Relaxed structures from a DFT study of Bi on Si's site at the single Shockley stacking fault (4,2) on (0001) in SiC (P63mc)

They can include metastable forms and reference structures, such as a clean host or a free molecule. Learned potentials proposed many of the starting structures, and made any amorphous part.

A guest at one site (BiC144Si143, charge +1), relaxed in r2SCAN:
288
Lattice="9.2357 -5.3322 0 0 10.6644 0 -1.5393 -0.8887 30.214" pbc="T T T"
Si 4.617 -2.666 0.013
Si 7.696 -2.666 0.013
Si 0 0 0.013
Si 3.079 0 0.013
Si 6.157 0 0.013
Si 1.54 2.666 0.013
Si 4.619 2.666 0.013
Si 7.698 2.666 0.013
Si 0 5.331 0.013
Si 3.079 5.331 0.013
Si 6.158 5.333 0.013
Si 1.54 7.997 0.013
C 4.618 -2.666 1.901
C 7.696 -2.666 1.901
C 0 0 1.901
C 3.079 0 1.901
C 6.157 0 1.901
C 1.54 2.666 1.901
C 4.619 2.666 1.901
C 7.697 2.666 1.901
C 0 5.332 1.901
C 3.079 5.332 1.901
C 6.158 5.332 1.901
C 1.54 7.998 1.901
Si 6.157 -3.555 2.526
Si 1.54 -0.889 2.525
Si 4.618 -0.889 2.526
Si 7.697 -0.889 2.526
Si 0 1.777 2.525
Si 3.079 1.777 2.525
Si 6.158 1.777 2.526
Si 1.54 4.443 2.526
Si 4.619 4.443 2.526
Si 7.697 4.443 2.526
Si 0.001 7.109 2.526
Si 3.079 7.109 2.526
C 6.158 -3.555 4.41
C 1.54 -0.889 4.41
C 4.618 -0.889 4.41
C 7.697 -0.889 4.41
C 0 1.777 4.41
C 3.079 1.777 4.41
C 6.158 1.777 4.41
C 1.54 4.443 4.41
C 4.618 4.443 4.41
C 7.697 4.443 4.41
C 0.001 7.109 4.41
C 3.079 7.109 4.41
Si 7.697 -4.444 5.034
Si 3.079 -1.778 5.034
Si 6.158 -1.778 5.034
Si 1.54 0.889 5.034
Si 4.618 0.889 5.034
Si 7.697 0.889 5.034
Si 0.001 3.555 5.034
Si 3.079 3.555 5.034
Si 6.158 3.555 5.034
Si 1.54 6.221 5.034
Si 4.618 6.221 5.034
Si 0.001 8.887 5.034
C 7.697 -4.444 6.92
C 3.079 -1.777 6.92
C 6.158 -1.778 6.92
C 1.54 0.889 6.92
C 4.618 0.889 6.92
C 7.697 0.889 6.92
C 0 3.555 6.92
C 3.079 3.555 6.92
C 6.158 3.555 6.92
C 1.54 6.221 6.92
C 4.618 6.221 6.92
C 0.001 8.887 6.92
Si 4.618 -2.666 7.548
Si 7.697 -2.666 7.548
Si 0 0 7.548
Si 3.079 0 7.547
Si 6.158 0 7.547
Si 1.54 2.666 7.548
Si 4.619 2.666 7.548
Si 7.697 2.666 7.548
Si 0 5.332 7.548
Si 3.079 5.332 7.547
Si 6.158 5.332 7.548
Si 1.54 7.998 7.548
C 4.618 -2.666 9.441
C 7.697 -2.667 9.441
C 0.001 0 9.442
C 3.079 0 9.441
C 6.158 0 9.441
C 1.54 2.666 9.441
C 4.619 2.666 9.441
C 7.697 2.666 9.441
C 0.001 5.332 9.441
C 3.079 5.332 9.441
C 6.158 5.332 9.441
C 1.54 7.999 9.441
Si 7.697 -4.444 10.06
Si 3.078 -1.777 10.06
Si 6.158 -1.778 10.059
Si 1.54 0.888 10.06
Si 4.618 0.888 10.059
Si 7.697 0.889 10.059
Si 0.001 3.554 10.06
Si 3.079 3.555 10.059
Si 6.158 3.555 10.06
Si 1.54 6.221 10.059
Si 4.619 6.221 10.059
Si 0.001 8.887 10.06
C 6.159 -1.778 11.948
C 4.618 0.888 11.948
C 7.697 0.889 11.948
C 3.078 3.554 11.948
C 1.54 6.221 11.948
C 4.619 6.22 11.948
C 7.697 -4.444 11.952
C 3.078 -1.777 11.951
C 1.54 0.888 11.952
C 0.001 3.554 11.951
C 6.158 3.555 11.951
C 0.001 8.887 11.952
Si 6.157 -3.555 12.569
Si 1.539 -0.889 12.572
Si 4.62 -0.89 12.567
Si 7.697 -0.887 12.567
Si 0.001 1.776 12.572
Si 3.08 1.777 12.569
Si 6.156 1.776 12.567
Si 1.54 4.445 12.567
Si 4.617 4.442 12.567
Si 7.698 4.444 12.572
Si 0.001 7.109 12.569
Si 3.081 7.108 12.567
C 6.157 -3.555 14.462
C 1.54 -0.889 14.47
C 4.622 -0.892 14.458
C 7.697 -0.885 14.459
C 0.001 1.777 14.47
C 3.079 1.777 14.462
C 6.154 1.775 14.458
C 1.539 4.447 14.458
C 4.615 4.44 14.459
C 7.697 4.443 14.47
C 0.001 7.109 14.462
C 3.083 7.107 14.459
Si 4.619 -2.667 15.082
Si 7.695 -2.658 15.073
Si 0.001 -0.001 15.09
Si 3.087 -0.003 15.073
Si 6.158 -0.001 15.079
Si 1.542 2.674 15.073
Si 4.618 2.665 15.082
Si 7.691 2.659 15.073
Si 0.001 5.332 15.082
Si 3.079 5.331 15.079
Si 6.149 5.329 15.073
Si 1.546 7.992 15.073
C 4.617 -2.666 16.98
C 7.692 -2.651 16.963
C 0.001 -0.001 17.017
C 3.095 -0.005 16.963
C 6.158 -0.001 16.973
C 1.545 2.681 16.963
C 4.62 2.666 16.98
C 7.685 2.653 16.963
C 0.001 5.33 16.98
C 3.079 5.331 16.973
C 6.141 5.327 16.963
C 1.551 7.985 16.963
Si 7.656 -4.421 17.555
Si 3.079 -1.778 17.601
Si 6.15 -1.77 17.605
Si 1.581 0.911 17.555
Si 4.629 0.89 17.605
Si 7.694 0.877 17.605
Si 0.001 3.554 17.601
Si 3.087 3.562 17.605
Si 6.158 3.554 17.601
Si 1.543 6.209 17.605
Si 4.608 6.222 17.605
Si 0.001 8.839 17.555
C 7.496 -4.329 19.433
C 1.74 1.003 19.433
C 0.001 8.654 19.433
C 3.07 -1.773 19.508
C 6.132 -1.755 19.508
C 4.652 0.898 19.508
C 7.69 0.853 19.508
C 0.001 3.543 19.508
C 3.105 3.577 19.508
C 6.167 3.559 19.508
C 1.547 6.185 19.508
C 4.585 6.231 19.508
Si 4.611 -2.663 20.141
Si 7.66 -2.607 20.142
Si 3.15 0 20.142
Si 6.158 -0.001 20.143
Si 7.663 2.603 20.142
Si 1.576 2.726 20.142
Si 4.625 2.669 20.141
Si 0.001 5.323 20.141
Si 3.079 5.331 20.143
Si 6.087 5.332 20.142
Si 1.574 7.935 20.142
Bi 0.001 -0.001 20.157
C 4.618 -2.667 22.03
C 7.697 -2.669 22.032
C 3.078 -0.001 22.032
C 6.157 -0.001 22.031
C 1.539 2.664 22.032
C 4.619 2.665 22.03
C 7.698 2.666 22.032
C 0 5.33 22.03
C 3.079 5.331 22.031
C 6.159 5.331 22.032
C 1.539 7.998 22.032
C 0 -0.001 22.292
Si 6.155 -3.554 22.676
Si 1.579 -0.913 22.736
Si 4.623 -0.891 22.675
Si 7.695 -0.885 22.675
Si 0 1.822 22.736
Si 3.082 1.778 22.676
Si 6.154 1.773 22.675
Si 1.541 4.447 22.675
Si 4.613 4.441 22.675
Si 7.657 4.42 22.736
Si 0 7.105 22.676
Si 3.083 7.105 22.675
C 6.159 -3.557 24.566
C 1.555 -0.899 24.602
C 4.62 -0.89 24.563
C 7.696 -0.888 24.563
C 0 1.794 24.602
C 3.077 1.775 24.566
C 6.156 1.775 24.563
C 1.54 4.444 24.563
C 4.617 4.442 24.563
C 7.681 4.433 24.602
C 0 7.11 24.566
C 3.08 7.107 24.563
Si 4.618 -2.667 25.197
Si 7.69 -2.659 25.211
Si 0 -0.001 25.211
Si 3.089 0.001 25.211
Si 6.157 -0.001 25.197
Si 1.546 2.673 25.211
Si 4.618 2.665 25.197
Si 7.693 2.656 25.211
Si 0 5.331 25.197
Si 3.079 5.331 25.197
Si 6.148 5.333 25.211
Si 1.543 7.988 25.211
C 4.617 -2.666 27.078
C 7.693 -2.664 27.087
C 0 -0.001 27.086
C 3.083 0.001 27.087
C 6.157 -0.001 27.078
C 1.544 2.668 27.087
C 4.619 2.666 27.078
C 7.697 2.661 27.087
C 0 5.33 27.078
C 3.079 5.331 27.078
C 6.154 5.334 27.087
C 1.54 7.993 27.087
Si 7.695 -4.443 27.715
Si 3.079 -1.778 27.713
Si 6.155 -1.777 27.714
Si 1.542 0.889 27.715
Si 4.621 0.89 27.714
Si 7.697 0.885 27.714
Si 0 3.555 27.713
Si 3.082 3.556 27.714
Si 6.157 3.554 27.713
Si 1.54 6.217 27.714
Si 4.615 6.222 27.714
Si 0 8.884 27.715
C 7.696 -4.444 29.594
C 3.079 -1.778 29.593
C 6.156 -1.777 29.593
C 1.54 0.889 29.594
C 4.62 0.889 29.593
C 7.697 0.887 29.593
C 0 3.554 29.593
C 3.08 3.555 29.593
C 6.158 3.554 29.593
C 1.54 6.219 29.593
C 4.617 6.221 29.593
C 0 8.886 29.594

A guest at one site (BiC144Si143, charge +1), relaxed in r2SCAN:
288
Lattice="9.2357 -5.3322 0 0 10.6644 0 -1.5393 -0.8887 30.214" pbc="T T T"
C 3.08 -0.231 1.811
C 1.34 2.781 1.811
C 4.819 2.781 1.811
C 4.626 -2.7 1.885
C 7.664 -2.656 1.885
C 0.01 0.005 1.885
C 6.149 0.005 1.885
C 7.731 2.677 1.885
C 3.08 5.321 1.885
C -0.025 5.356 1.885
C 6.184 5.356 1.885
C 1.533 7.964 1.885
Si 6.158 -3.555 2.522
Si 1.506 -0.95 2.52
Si 4.653 -0.95 2.52
Si 7.69 -0.885 2.518
Si -0.07 1.778 2.52
Bi 3.079 1.777 2.538
Si 6.229 1.778 2.52
Si 7.704 4.447 2.518
Si 1.504 4.504 2.52
Si 4.655 4.504 2.52
Si 0.001 7.11 2.522
Si 3.079 7.102 2.518
C 6.158 -3.555 4.411
C 1.54 -0.888 4.41
C 4.619 -0.888 4.41
C 7.697 -0.889 4.408
C 0.002 1.777 4.41
C 6.157 1.777 4.41
C 1.541 4.443 4.41
C 4.618 4.443 4.41
C 7.697 4.443 4.408
C 0.001 7.109 4.411
C 3.079 7.109 4.408
C 3.079 1.777 4.676
Si 7.692 -4.447 5.049
Si 3.079 -1.781 5.047
Si 6.163 -1.78 5.049
Si 7.702 0.885 5.049
Si -0.002 3.556 5.047
Si 6.16 3.556 5.047
Si 1.54 6.227 5.049
Si 4.618 6.227 5.049
Si -0.005 8.884 5.049
Si 1.5 0.865 5.111
Si 4.659 0.865 5.111
Si 3.079 3.601 5.111
C 7.695 -4.446 6.932
C 3.079 -1.777 6.93
C 6.16 -1.778 6.932
C 7.698 0.886 6.931
C 0.001 3.554 6.93
C 6.156 3.554 6.93
C 1.541 6.223 6.932
C 4.617 6.223 6.931
C -0.002 8.887 6.932
C 1.523 0.879 6.97
C 4.634 0.879 6.97
C 3.079 3.573 6.97
Si 4.62 -2.665 7.57
Si 7.697 -2.669 7.57
Si -0.013 -0.008 7.589
Si 3.079 -0.006 7.585
Si 6.17 -0.008 7.589
Si 1.534 2.669 7.585
Si 4.623 2.669 7.585
Si 7.696 2.663 7.57
Si 0.002 5.333 7.57
Si 3.079 5.347 7.589
Si 6.155 5.333 7.57
Si 1.538 8 7.57
C 4.618 -2.665 9.457
C 7.697 -2.668 9.457
C -0.006 -0.004 9.469
C 3.078 -0.002 9.466
C 6.163 -0.004 9.469
C 1.538 2.666 9.466
C 4.619 2.666 9.466
C 7.695 2.664 9.457
C 0.001 5.332 9.457
C 3.078 5.339 9.469
C 6.155 5.332 9.457
C 1.538 7.999 9.457
Si 7.693 -4.444 10.092
Si 3.078 -1.779 10.091
Si 6.159 -1.78 10.092
Si 1.537 0.887 10.093
Si 4.62 0.887 10.093
Si 7.699 0.888 10.092
Si -0.002 3.555 10.091
Si 3.078 3.557 10.093
Si 6.158 3.555 10.091
Si 1.538 6.223 10.092
Si 4.619 6.223 10.092
Si -0.002 8.884 10.092
C 7.694 -4.443 11.972
C 3.078 -1.779 11.971
C 6.157 -1.779 11.972
C 1.538 0.888 11.972
C 4.618 0.888 11.972
C 7.697 0.889 11.972
C -0.002 3.555 11.971
C 3.078 3.555 11.972
C 6.157 3.555 11.971
C 1.537 6.221 11.972
C 4.618 6.221 11.972
C -0.001 8.885 11.972
Si 6.156 -3.555 12.603
Si 1.538 -0.89 12.6
Si 4.617 -0.89 12.6
Si 7.695 -0.889 12.601
Si -0.001 1.777 12.6
Si 3.078 1.777 12.6
Si 6.157 1.777 12.6
Si 1.538 4.444 12.6
Si 4.618 4.444 12.6
Si 7.696 4.443 12.601
Si -0.001 7.109 12.603
Si 3.078 7.109 12.601
C 6.156 -3.555 14.485
C 1.538 -0.889 14.483
C 4.617 -0.889 14.483
C 7.695 -0.889 14.483
C -0.001 1.777 14.483
C 3.078 1.777 14.483
C 6.156 1.777 14.483
C 1.538 4.443 14.483
C 4.617 4.443 14.483
C 7.696 4.443 14.483
C -0.001 7.109 14.485
C 3.078 7.109 14.483
Si 4.617 -2.667 15.11
Si 7.696 -2.666 15.11
Si -0.001 0 15.109
Si 3.078 0 15.109
Si 6.156 0 15.109
Si 1.538 2.666 15.109
Si 4.617 2.666 15.109
Si 7.696 2.666 15.11
Si -0.001 5.332 15.11
Si 3.078 5.332 15.109
Si 6.156 5.332 15.11
Si 1.538 7.998 15.11
C 4.617 -2.666 16.994
C 7.696 -2.666 16.994
C -0.001 0 16.994
C 3.078 0 16.994
C 6.156 0 16.994
C 1.538 2.666 16.994
C 4.617 2.666 16.994
C 7.695 2.666 16.994
C -0.001 5.332 16.994
C 3.078 5.332 16.994
C 6.156 5.332 16.994
C 1.539 7.998 16.994
Si 7.696 -4.444 17.623
Si 3.078 -1.778 17.623
Si 6.156 -1.778 17.623
Si 1.538 0.888 17.623
Si 4.617 0.888 17.623
Si 7.696 0.888 17.623
Si -0.001 3.554 17.623
Si 3.078 3.554 17.623
Si 6.156 3.554 17.623
Si 1.538 6.221 17.623
Si 4.617 6.221 17.623
Si -0.001 8.887 17.623
C 7.696 -4.444 19.515
C 3.078 -1.777 19.515
C 6.157 -1.778 19.515
C 1.539 0.888 19.515
C 4.617 0.888 19.515
C 7.696 0.888 19.515
C 0 3.554 19.515
C 3.078 3.555 19.515
C 6.156 3.554 19.515
C 1.539 6.221 19.515
C 4.617 6.221 19.515
C -0.001 8.887 19.515
Si 4.617 -2.666 20.135
Si 7.696 -2.667 20.135
Si -0.001 0 20.135
Si 3.078 0 20.135
Si 6.156 0 20.135
Si 1.539 2.666 20.136
Si 4.617 2.666 20.135
Si 7.696 2.666 20.135
Si 0 5.332 20.135
Si 3.078 5.332 20.135
Si 6.157 5.332 20.135
Si 1.539 7.998 20.135
C 4.618 -2.666 22.023
C 7.696 -2.667 22.023
C 0 0 22.024
C 3.078 0 22.024
C 6.157 -0.001 22.023
C 1.539 2.666 22.024
C 4.617 2.666 22.023
C 7.696 2.666 22.023
C 0 5.332 22.023
C 3.078 5.332 22.023
C 6.157 5.332 22.023
C 1.539 7.999 22.023
Si 6.157 -3.555 22.648
Si 1.539 -0.889 22.65
Si 4.617 -0.889 22.649
Si 7.696 -0.889 22.648
Si 0 1.777 22.65
Si 3.078 1.777 22.65
Si 6.156 1.777 22.648
Si 1.539 4.443 22.649
Si 4.617 4.443 22.648
Si 7.696 4.444 22.649
Si 0 7.11 22.648
Si 3.078 7.11 22.648
C 6.158 -3.556 24.543
C 1.539 -0.889 24.546
C 4.617 -0.888 24.546
C 7.697 -0.889 24.543
C 0 1.777 24.546
C 3.078 1.777 24.546
C 6.156 1.777 24.543
C 1.539 4.443 24.546
C 4.617 4.443 24.543
C 7.697 4.444 24.546
C 0 7.11 24.543
C 3.079 7.11 24.543
Si 4.62 -2.667 25.159
Si 7.696 -2.666 25.16
Si 0.001 0 25.164
Si 3.078 0 25.164
Si 6.159 -0.001 25.159
Si 1.539 2.665 25.164
Si 4.618 2.666 25.16
Si 7.695 2.665 25.159
Si 0 5.334 25.159
Si 3.078 5.334 25.159
Si 6.156 5.331 25.159
Si 1.539 7.998 25.16
C 4.622 -2.668 27.05
C 6.161 -0.003 27.05
C 7.693 2.664 27.05
C 0.001 5.337 27.05
C 3.079 5.337 27.05
C 6.154 5.33 27.05
C 7.697 -2.666 27.053
C 0.001 0 27.061
C 3.079 0 27.061
C 1.54 2.666 27.061
C 4.619 2.666 27.053
C 1.54 7.998 27.053
Si 7.689 -4.446 27.665
Si 3.085 -1.783 27.665
Si 6.158 -1.778 27.673
Si 1.54 0.889 27.682
Si 4.627 0.886 27.665
Si 7.697 0.889 27.671
Si -0.002 3.563 27.665
Si 3.081 3.563 27.665
Si 6.157 3.554 27.673
Si 1.54 6.222 27.673
Si 4.618 6.221 27.671
Si -0.006 8.881 27.665
C 7.681 -4.447 29.555
C 3.091 -1.789 29.555
C 6.157 -1.777 29.571
C 1.54 0.889 29.609
C 4.635 0.885 29.555
C 7.697 0.889 29.565
C -0.004 3.571 29.555
C 3.084 3.571 29.555
C 6.159 3.555 29.571
C 1.54 6.22 29.571
C 4.619 6.221 29.565
C -0.011 8.875 29.555
Si 1.54 -0.935 30.146
Si -0.04 1.801 30.146
Si 3.12 1.801 30.146
Si 6.147 -3.553 30.196
Si -1.538 -0.889 30.193
Si 4.619 -0.889 30.193
Si 7.69 -0.881 30.196
Si 6.169 1.78 30.196
Si 1.54 4.444 30.193
Si 4.626 4.452 30.196
Si -0.003 7.099 30.196
Si 3.083 7.099 30.196

A guest at one site (BiC144Si143, charge +1), relaxed in r2SCAN:
288
Lattice="9.2357 -5.3322 0 0 10.6644 0 -1.5393 -0.8887 30.214" pbc="T T T"
Si 4.629 -2.672 0.002
Si 7.668 -2.6 0
Bi 0 0 0.005
Si 3.15 -0.007 0
Si 6.157 0 0
Si 7.654 2.609 0
Si 1.568 2.732 0
Si 4.607 2.66 0.002
Si 0 5.345 0.002
Si 3.079 5.333 0
Si 6.086 5.325 0
Si 1.582 7.941 0
C 4.622 -2.668 1.896
C 7.701 -2.665 1.896
C 3.077 -0.004 1.895
C 6.157 0 1.897
C 1.535 2.668 1.895
C 4.614 2.664 1.896
C 7.693 2.67 1.896
C 0 5.337 1.896
C 3.079 5.333 1.897
C 6.159 5.328 1.896
C 1.543 8.002 1.896
C 0 0.001 2.151
Si 6.158 -3.555 2.531
Si 4.624 -0.893 2.534
Si 7.698 -0.881 2.534
Si 3.078 1.777 2.531
Si 6.15 1.775 2.534
Si 4.612 4.439 2.534
Si 1.538 4.451 2.534
Si 0 7.111 2.531
Si 3.086 7.107 2.534
Si 1.579 -0.911 2.595
Si 0 1.823 2.595
Si 7.657 4.421 2.595
C 6.16 -3.556 4.414
C 4.62 -0.89 4.416
C 7.698 -0.885 4.416
C 3.076 1.777 4.414
C 6.154 1.778 4.416
C 1.538 4.447 4.416
C 4.616 4.442 4.416
C 0 7.113 4.414
C 3.082 7.11 4.416
C 1.554 -0.897 4.456
C 0 1.795 4.456
C 7.682 4.435 4.456
Si 6.16 -1.777 5.05
Si 4.617 0.887 5.05
Si 7.695 0.892 5.05
Si 3.076 3.555 5.05
Si 1.541 6.224 5.05
Si 4.619 6.219 5.05
Si 7.692 -4.44 5.066
Si 3.092 -1.784 5.069
Si 1.544 0.892 5.066
Si 6.144 3.548 5.069
Si 0 3.57 5.069
Si 0 8.882 5.066
C 7.695 -4.442 6.941
C 3.085 -1.78 6.943
C 6.159 -1.777 6.931
C 1.541 0.89 6.941
C 4.617 0.888 6.931
C 7.696 0.891 6.931
C 0 3.563 6.943
C 3.077 3.555 6.931
C 6.151 3.552 6.943
C 1.54 6.223 6.931
C 4.619 6.221 6.931
C 0 8.886 6.941
Si 4.622 -2.668 7.573
Si 7.697 -2.663 7.573
Si 0 0.001 7.574
Si 3.081 -0.001 7.573
Si 6.157 0.001 7.567
Si 1.539 2.669 7.573
Si 4.614 2.664 7.573
Si 7.694 2.666 7.573
Si 0 5.338 7.573
Si 3.079 5.333 7.567
Si 6.155 5.332 7.573
Si 1.542 7.998 7.573
C 4.62 -2.667 9.459
C 7.697 -2.665 9.459
C 0 0.001 9.459
C 3.079 0 9.459
C 6.157 0.001 9.455
C 1.539 2.668 9.459
C 4.616 2.666 9.459
C 7.696 2.667 9.459
C 0 5.336 9.459
C 3.079 5.333 9.455
C 6.157 5.332 9.459
C 1.54 7.999 9.459
Si 7.696 -4.443 10.085
Si 3.08 -1.777 10.085
Si 6.158 -1.776 10.085
Si 1.54 0.89 10.085
Si 4.618 0.889 10.085
Si 7.696 0.89 10.085
Si 0 3.557 10.085
Si 3.078 3.556 10.085
Si 6.156 3.555 10.085
Si 1.54 6.222 10.085
Si 4.618 6.221 10.085
Si 0 8.887 10.085
C 7.697 -4.443 11.967
C 3.079 -1.777 11.967
C 6.158 -1.776 11.968
C 1.54 0.89 11.967
C 4.619 0.889 11.968
C 7.696 0.889 11.968
C 0 3.556 11.967
C 3.079 3.556 11.968
C 6.157 3.555 11.967
C 1.54 6.222 11.968
C 4.618 6.221 11.968
C 0 8.888 11.967
Si 6.157 -3.554 12.594
Si 1.54 -0.888 12.594
Si 4.618 -0.888 12.595
Si 7.697 -0.888 12.595
Si 0 1.778 12.594
Si 3.079 1.778 12.594
Si 6.157 1.778 12.595
Si 1.54 4.444 12.595
Si 4.618 4.444 12.595
Si 7.697 4.444 12.594
Si 0 7.11 12.594
Si 3.079 7.11 12.595
C 6.158 -3.554 14.479
C 1.54 -0.888 14.479
C 4.618 -0.888 14.48
C 7.697 -0.888 14.48
C 0.001 1.778 14.479
C 3.079 1.778 14.479
C 6.158 1.778 14.48
C 1.54 4.444 14.48
C 4.618 4.444 14.48
C 7.697 4.444 14.479
C 0.001 7.11 14.479
C 3.079 7.11 14.48
Si 4.618 -2.666 15.104
Si 7.697 -2.666 15.104
Si 0.001 0.001 15.104
Si 3.079 0.001 15.104
Si 6.158 0.001 15.104
Si 1.54 2.667 15.104
Si 4.618 2.667 15.104
Si 7.697 2.667 15.104
Si 0.001 5.333 15.104
Si 3.079 5.333 15.104
Si 6.158 5.333 15.104
Si 1.54 7.999 15.104
C 4.619 -2.666 16.99
C 7.697 -2.666 16.99
C 0.001 0 16.99
C 3.079 0 16.99
C 6.158 0.001 16.99
C 1.54 2.667 16.99
C 4.619 2.667 16.99
C 7.697 2.667 16.99
C 0.001 5.333 16.99
C 3.079 5.333 16.99
C 6.158 5.333 16.99
C 1.54 7.999 16.99
Si 7.697 -4.443 17.618
Si 3.079 -1.777 17.617
Si 6.158 -1.777 17.617
Si 1.54 0.889 17.617
Si 4.618 0.889 17.617
Si 7.697 0.889 17.618
Si 0.001 3.555 17.617
Si 3.079 3.555 17.617
Si 6.158 3.555 17.618
Si 1.54 6.221 17.617
Si 4.619 6.221 17.618
Si 0.001 8.887 17.618
C 7.697 -4.443 19.512
C 3.079 -1.777 19.511
C 6.158 -1.777 19.511
C 1.54 0.889 19.512
C 4.618 0.889 19.511
C 7.697 0.889 19.512
C 0.001 3.555 19.511
C 3.079 3.555 19.511
C 6.158 3.555 19.512
C 1.54 6.221 19.511
C 4.619 6.221 19.512
C 0.001 8.887 19.512
Si 4.619 -2.665 20.129
Si 7.697 -2.665 20.13
Si 0.001 0 20.13
Si 3.079 0 20.129
Si 6.157 0.001 20.129
Si 1.539 2.667 20.129
Si 4.618 2.666 20.13
Si 7.697 2.666 20.13
Si 0.001 5.333 20.129
Si 3.079 5.332 20.129
Si 6.158 5.333 20.13
Si 1.54 7.998 20.13
C 4.62 -2.665 22.019
C 7.697 -2.664 22.02
C 0.001 0 22.02
C 3.079 -0.001 22.019
C 6.157 0.001 22.019
C 1.539 2.667 22.019
C 4.617 2.666 22.021
C 7.697 2.666 22.02
C 0.002 5.333 22.019
C 3.079 5.331 22.019
C 6.158 5.332 22.02
C 1.541 7.998 22.021
Si 6.158 -3.554 22.643
Si 1.54 -0.889 22.643
Si 4.618 -0.888 22.646
Si 7.697 -0.884 22.641
Si 0.001 1.778 22.643
Si 3.076 1.776 22.641
Si 6.157 1.777 22.643
Si 1.54 4.444 22.646
Si 4.618 4.443 22.643
Si 7.697 4.444 22.643
Si 0.001 7.11 22.643
Si 3.083 7.108 22.641
C 6.16 -3.554 24.542
C 1.54 -0.891 24.541
C 4.618 -0.889 24.546
C 7.697 -0.879 24.536
C -0.001 1.779 24.541
C 3.071 1.773 24.536
C 6.156 1.779 24.541
C 1.54 4.444 24.546
C 4.618 4.441 24.542
C 7.697 4.444 24.543
C 0.003 7.111 24.541
C 3.088 7.105 24.536
Si 7.697 -2.652 25.144
Si 4.606 2.659 25.144
Si 1.552 7.992 25.144
Si 4.622 -2.667 25.161
Si 0.001 0.001 25.154
Si 3.076 -0.002 25.161
Si 6.157 0.004 25.161
Si 1.536 2.665 25.161
Si 7.697 2.665 25.154
Si 0.001 5.336 25.161
Si 3.082 5.33 25.161
Si 6.157 5.333 25.154
C 7.697 -2.636 27.03
C 4.592 2.651 27.03
C 1.566 7.984 27.03
C 4.626 -2.668 27.057
C -0.001 -0.001 27.058
C 3.073 -0.006 27.057
C 6.156 0.008 27.057
C 1.532 2.664 27.057
C 7.697 2.668 27.058
C 0.002 5.341 27.057
C 3.085 5.327 27.057
C 6.159 5.331 27.058
Si 7.697 -4.401 27.621
Si 6.121 3.534 27.621
Si 0.037 8.866 27.621
Si 3.09 -1.783 27.676
Si 6.157 -1.765 27.676
Si 1.539 0.888 27.682
Si 4.608 0.882 27.676
Si 7.697 0.89 27.682
Si 3.068 3.55 27.676
Si 0.001 3.567 27.676
Si 1.55 6.214 27.676
Si 4.619 6.221 27.682
C 7.697 -4.208 29.492
C 5.954 3.438 29.492
C 0.204 8.77 29.492
C 3.114 -1.792 29.573
C 6.153 -1.74 29.573
C 1.528 0.882 29.581
C 4.588 0.866 29.573
C 7.697 0.902 29.581
C 3.044 3.54 29.573
C 0.005 3.593 29.573
C 1.57 6.198 29.573
C 4.63 6.215 29.582
